Relaxed point defects in Na3SbO (P21)

Each is one defect in a periodic cell, named by the atoms that it adds and removes. Nearby atoms may have rearranged, and its site needn't be the most stable one. Unless it was free, the lattice is the bulk crystal's, which may come from another functional.

One interstitial H atom (HNa72O24Sb24, charge +1), loosely relaxed in r2SCAN+rVV10:
121
Lattice="7.3527 -7.2508 0.0001 7.3527 7.2508 0.0001 0.1334 0 23.8299" pbc="T T T"
Na 5.869 5.376 0.046
O 7.313 -3.763 0.129
Na 5.569 -1.521 0.085
Na 13.062 1.401 0.088
Na 5.819 1.684 0.052
O 7.405 3.503 0.298
O 2.337 -1.65 1.984
O 9.69 -1.712 1.984
Sb 10.891 -0.159 1.994
Sb 3.531 -0.087 2.005
O 2.199 1.341 1.987
O 9.547 1.269 1.976
Na 7.642 6.914 2.026
O 5.513 -4.886 2.134
Na 7.547 -0.135 2.051
Sb 7.025 -3.692 2.194
O 6.102 -2.009 2.207
O 5.686 2.206 2.232
Na 10.795 3.427 2.207
Sb 7.135 3.515 2.249
Na 3.714 3.528 2.275
O 6.038 5.125 2.277
O 3.779 -0.08 3.938
O 11.126 -0.121 3.933
Na 2.076 -1.761 4.289
Na 9.405 -1.769 4.28
Na 5.405 -1.674 4.349
Na 9.374 1.521 4.258
Na 12.698 1.537 4.28
Na 2.026 1.576 4.255
Na 12.77 -1.696 4.385
Na 5.397 1.533 4.36
Sb 11.05 3.511 6.146
Sb 0.098 -0.056 6.179
Sb 7.453 -0.09 6.205
Na 10.988 -0.075 6.236
Na 3.616 -0.038 6.238
Sb 3.688 3.519 6.167
Na 7.539 3.48 6.313
Na 7.491 -3.76 6.357
Na 5.537 -1.914 8.034
Na 5.565 5.351 8.028
Na 9.286 -1.921 8.148
Na 5.553 1.727 8.069
Na 12.891 1.713 8.075
Na 9.3 5.344 8.14
Na 1.934 1.706 8.182
Na 9.295 1.709 8.19
Na 7.299 -0.133 9.942
Sb 7.385 -3.711 9.982
Sb 3.791 -0.104 10.037
Sb 11.158 -0.121 10.035
Sb 7.389 3.542 9.971
Na 7.309 7.099 9.965
Na 3.887 -3.695 10.104
Na 3.881 3.557 10.069
Na 1.887 1.719 11.835
Na 9.244 1.71 11.84
Na 9.265 -1.889 11.881
Na 9.238 5.318 11.875
Na 5.631 -1.909 11.994
Na 5.635 1.724 11.964
Na 12.982 1.702 11.967
Na 5.623 5.332 12.027
Na 3.611 -0.069 13.72
Na 10.991 -0.032 13.813
Sb 3.711 3.497 13.836
Sb 11.087 3.503 13.805
Na 7.59 -3.772 13.858
Sb 7.492 -0.09 13.874
Na 7.61 3.457 13.922
Sb 7.514 7.145 13.875
Na 5.565 -1.931 15.638
Na 5.608 5.322 15.62
Na 5.581 1.68 15.693
Na 12.976 1.711 15.693
Na 9.311 -1.925 15.795
Na 1.963 1.693 15.843
Na 9.364 5.293 15.813
Na 9.332 1.719 15.866
Na 7.338 7.026 17.524
Na 7.257 -0.185 17.557
Sb 11.236 -0.111 17.645
Na 3.953 3.562 17.57
Na 4.075 -3.702 17.713
Sb 7.381 -3.696 17.694
Sb 3.849 -0.168 17.749
Sb 7.415 3.52 17.656
Na 2.084 1.923 19.315
Na 9.514 -2.037 19.369
Na 9.517 1.896 19.464
Na 9.533 5.046 19.529
Na 5.476 1.85 19.563
Na 5.497 5.166 19.575
Na 12.83 1.716 19.699
Na 5.534 -2.138 19.835
O 3.684 3.523 19.866
O 11.198 3.491 20.043
Na 7.849 -3.667 21.424
Na 3.493 0.205 21.363
O 8.867 -5.784 21.484
O 9.014 -1.491 21.532
O 8.682 1.49 21.487
O 1.8 -1.421 21.575
Na 11.088 -0.373 21.57
Sb 0.355 -0.116 21.561
Sb 7.608 -0.119 21.558
O 5.072 1.929 21.83
Na 7.289 3.421 21.767
Sb 3.899 3.496 21.81
O 5.242 4.913 21.832
O 12.188 1.534 21.933
Sb 11.363 3.281 21.976
O 5.706 -2.956 22.168
H 6.652 -3.496 23.357
O 7.401 -0.102 23.511
O 7.477 7.124 23.513
Na 8.955 -5.517 23.746
Na 8.965 1.73 23.725
Na 9.045 5.208 23.722
Na 8.935 -1.93 23.766

One interstitial H atom (HNa72O24Sb24, charge -1), loosely relaxed in r2SCAN+rVV10:
121
Lattice="7.3527 -7.2508 0.0001 7.3527 7.2508 0.0001 0.1334 0 23.8299" pbc="T T T"
Na 5.922 -1.868 0.025
Na 5.925 -5.679 0.052
Na 5.649 1.759 0.127
Na 5.688 5.174 0.116
O 7.446 -3.719 0.307
O 7.4 3.503 0.346
H 3.836 3.453 0.381
O 9.833 1.617 1.933
Na 7.41 7.019 1.941
O 2.445 -1.831 1.952
O 9.352 -1.278 2.033
Sb 3.481 -0.18 1.993
Na 7.314 -0.116 1.976
Sb 10.849 -0.041 1.991
O 1.975 1.046 2.022
Na 3.866 -3.734 2.113
Sb 7.181 -3.72 2.247
O 5.857 -5.155 2.252
O 5.914 -2.231 2.265
Sb 7.321 3.487 2.302
O 6.077 1.981 2.397
Na 4.149 3.542 2.424
O 6.049 4.973 2.412
O 3.739 -0.151 3.948
O 11.109 -0.061 3.947
Na 2.034 -1.851 4.196
Na 9.345 -1.729 4.22
Na 1.976 1.531 4.204
Na 9.384 1.633 4.176
Na 5.373 -1.733 4.37
Na 12.764 -1.622 4.425
Na 5.406 1.396 4.418
Na 12.741 1.523 4.354
Sb 3.671 3.513 6.133
Na 3.495 -0.146 6.214
Na 10.869 -0.033 6.21
Sb 11.031 3.51 6.245
Na 7.519 -3.741 6.293
Sb 7.463 -0.105 6.284
Na 7.488 3.514 6.275
Sb 7.462 7.155 6.281
Na 5.537 -1.922 8.03
Na 5.513 1.706 8.036
Na 5.511 5.336 8.018
Na 12.889 1.699 8.062
Na 9.285 -1.93 8.152
Na 1.937 1.726 8.179
Na 9.25 1.736 8.186
Na 9.263 5.31 8.189
Na 7.298 -0.119 9.894
Na 7.306 7.126 9.9
Sb 7.384 -3.72 9.988
Sb 3.77 -0.114 10.036
Sb 11.127 -0.115 10.037
Sb 7.343 3.53 9.989
Na 3.861 -3.723 10.065
Na 3.853 3.525 10.117
Na 1.869 1.698 11.848
Na 9.224 1.702 11.84
Na 9.24 -1.903 11.879
Na 12.965 1.7 11.949
Na 9.226 5.324 11.875
Na 5.611 -1.916 11.954
Na 5.611 1.697 11.955
Na 5.61 5.33 11.985
Sb 11.076 3.512 13.748
Na 3.649 -0.098 13.781
Sb 7.461 -0.099 13.822
Na 11.019 -0.065 13.788
Sb 3.704 3.512 13.786
Sb 7.464 7.15 13.822
Na 7.536 -3.741 13.873
Na 7.522 3.496 13.91
Na 5.564 -1.924 15.653
Na 9.285 -1.889 15.744
Na 5.569 1.692 15.681
Na 12.944 1.726 15.683
Na 5.578 5.345 15.653
Na 9.315 5.324 15.746
Na 1.911 1.691 15.781
Na 9.307 1.702 15.759
Na 3.813 3.532 17.48
Sb 7.415 3.529 17.525
Na 3.867 -3.711 17.6
Sb 7.396 -3.705 17.59
Sb 3.788 -0.137 17.592
Na 7.363 -0.148 17.564
Sb 11.157 -0.103 17.582
Na 7.361 7.089 17.575
Na 9.507 -2.081 19.55
Na 5.408 1.85 19.513
Na 2.073 1.926 19.503
Na 9.419 1.922 19.455
Na 5.457 5.119 19.519
Na 9.465 5.126 19.517
Na 5.457 -2.086 19.588
Na 12.777 1.816 19.574
O 3.766 3.502 19.677
O 11.065 3.491 19.871
O 8.604 1.67 21.498
O 8.631 -5.724 21.593
O 1.928 -1.331 21.608
O 9.258 -1.191 21.646
Sb 0.351 -0.175 21.567
Sb 7.686 -0.039 21.563
Na 3.949 -0.189 21.676
Na 11.373 -0.247 21.696
Sb 3.809 3.479 21.686
Na 7.214 -3.902 21.843
O 5.252 -2.367 21.835
O 5.038 1.934 21.774
O 12.469 1.919 21.846
Sb 11.254 3.464 21.827
O 5.192 4.88 21.772
Na 7.085 3.36 21.864
O 7.317 -0.015 23.481
O 7.301 6.948 23.472
Na 8.95 1.772 23.749
Na 8.99 5.207 23.736
Na 9.251 -5.291 23.794
Na 9.211 -2.093 23.77

One interstitial H atom (HNa72O24Sb24, atomic moments summing to 0.5 μB), loosely relaxed in r2SCAN+rVV10:
121
Lattice="7.3527 -7.2508 0.0001 7.3527 7.2508 0.0001 0.1334 0 23.8299" pbc="T T T"
Na 5.8 -5.684 0.088
Na 5.807 1.625 0.096
Na 5.88 5.418 0.06
Na 5.733 -1.722 0.156
O 7.4 3.497 0.313
O 2.387 -1.706 1.978
O 9.758 -1.678 1.982
Na 0.302 -0.273 2.004
Sb 3.587 -0.149 2.01
Sb 10.957 -0.127 2.01
O 2.253 1.271 1.98
O 9.604 1.295 1.989
Na 7.634 -0.198 2.052
O 5.615 -4.935 2.237
Na 10.917 3.416 2.208
O 6.2 -2.029 2.316
O 5.66 2.251 2.253
Na 3.666 3.498 2.259
Sb 7.139 3.524 2.262
O 6.102 5.17 2.293
Sb 7.132 -3.729 2.509
O 3.797 -0.133 3.955
O 11.15 -0.102 3.959
Na 2.084 -1.804 4.266
Na 9.417 -1.765 4.269
Na 2.043 1.537 4.251
Na 9.402 1.544 4.262
Na 5.441 -1.716 4.4
Na 12.785 -1.687 4.388
Na 5.389 1.506 4.357
Na 12.736 1.55 4.359
Na 7.505 -3.76 6.132
Na 3.604 -0.106 6.247
Sb 7.464 -0.07 6.238
Na 10.974 -0.077 6.247
Sb 3.698 3.515 6.175
Sb 11.016 3.511 6.216
Sb 7.469 7.141 6.225
Na 7.528 3.479 6.293
Na 5.57 -1.939 8.028
Na 12.925 1.723 8.043
Na 5.547 5.327 8.03
Na 9.264 -1.938 8.141
Na 5.542 1.722 8.057
Na 1.907 1.739 8.155
Na 9.275 1.704 8.18
Na 9.27 5.326 8.166
Na 7.294 -0.121 9.907
Na 7.305 7.129 9.925
Na 3.866 -3.727 10.041
Sb 7.382 -3.724 10.01
Sb 3.787 -0.113 10.026
Sb 11.144 -0.116 10.023
Sb 7.371 3.524 10.011
Na 3.869 3.546 10.064
Na 1.897 1.696 11.844
Na 9.241 1.689 11.849
Na 9.256 -1.891 11.868
Na 9.244 5.324 11.857
Na 5.612 -1.922 11.984
Na 5.607 1.695 11.963
Na 12.955 1.693 11.954
Na 5.608 5.337 11.993
Na 7.575 -3.756 13.811
Na 3.632 -0.104 13.764
Na 10.963 -0.074 13.827
Sb 3.709 3.511 13.816
Sb 11.071 3.5 13.803
Sb 7.47 -0.11 13.869
Na 7.581 3.484 13.854
Sb 7.5 7.149 13.856
Na 5.575 -1.945 15.644
Na 5.607 5.328 15.626
Na 5.571 1.701 15.676
Na 12.965 1.72 15.666
Na 9.295 -1.932 15.792
Na 1.954 1.695 15.812
Na 9.295 1.712 15.85
Na 9.337 5.303 15.809
Na 7.312 7.099 17.538
Na 7.24 -0.17 17.551
Sb 11.205 -0.104 17.616
Sb 7.383 3.533 17.635
Na 3.96 3.582 17.588
Na 4.005 -3.77 17.68
Sb 7.385 -3.717 17.695
Sb 3.841 -0.149 17.686
Na 2.125 1.899 19.348
Na 9.519 -2.03 19.4
Na 9.446 1.888 19.464
Na 9.489 5.073 19.506
Na 5.454 1.854 19.58
Na 5.469 5.201 19.607
Na 5.452 -2.119 19.738
Na 12.773 1.734 19.709
O 3.694 3.533 19.879
O 11.089 3.461 19.958
Na 7.824 -3.657 21.39
O 8.951 -5.787 21.508
Na 3.575 0.156 21.53
O 8.693 1.477 21.516
O 9.039 -1.486 21.555
O 1.811 -1.415 21.573
Sb 0.394 -0.08 21.568
Sb 7.615 -0.136 21.586
Na 11.076 -0.3 21.684
Na 7.242 3.379 21.822
Sb 3.897 3.514 21.83
O 12.198 1.647 21.936
O 5.114 1.976 21.851
Sb 11.278 3.359 21.905
O 5.221 4.952 21.854
O 5.501 -2.724 21.963
H 6.583 -3.512 23.111
O 7.415 -0.121 23.539
O 7.491 7.148 23.511
O 7.344 -3.758 23.682
Na 9.049 5.201 23.725
Na 8.885 -5.408 23.798
Na 8.883 -2.046 23.813
Na 8.981 1.737 23.754
